Relaxed structures from a DFT study of the gas-phase silylation Hf(CH3O)4 + SiH4 → Hf(CH3O)3(SiH3) + CH3OH

They can include metastable forms and fragments. Learned potentials proposed many of the starting structures.

The products' complex (4 C, 16 H, 1 Hf, 4 O and 1 Si atoms, singlet), relaxed in ωB97X-D3(BJ):
26
pbc="F F F"
Hf 0.14 0.248 -0.18
C 0.582 -1.07 -3.005
H 1.347 -0.288 -3.159
H -0.188 -0.958 -3.789
H 1.066 -2.053 -3.144
O 0.004 -0.985 -1.727
C -2.556 1.872 0.724
H -3.297 1.054 0.654
H -2.832 2.646 -0.015
H -2.635 2.322 1.73
O -1.262 1.404 0.5
C 2.498 2.379 -1.083
H 2.822 2.303 -2.136
H 3.38 2.224 -0.438
H 2.118 3.402 -0.911
O 1.515 1.43 -0.801
C -1.749 -1.951 1.67
H -1.881 -1.082 2.327
H -0.951 -2.59 2.076
H -2.694 -2.512 1.607
O -1.392 -1.439 0.382
Si 1.571 -0.85 1.894
H 2.98 -0.373 2.054
H 0.941 -0.648 3.243
H 1.685 -2.347 1.789
H -1.211 -2.138 -0.263
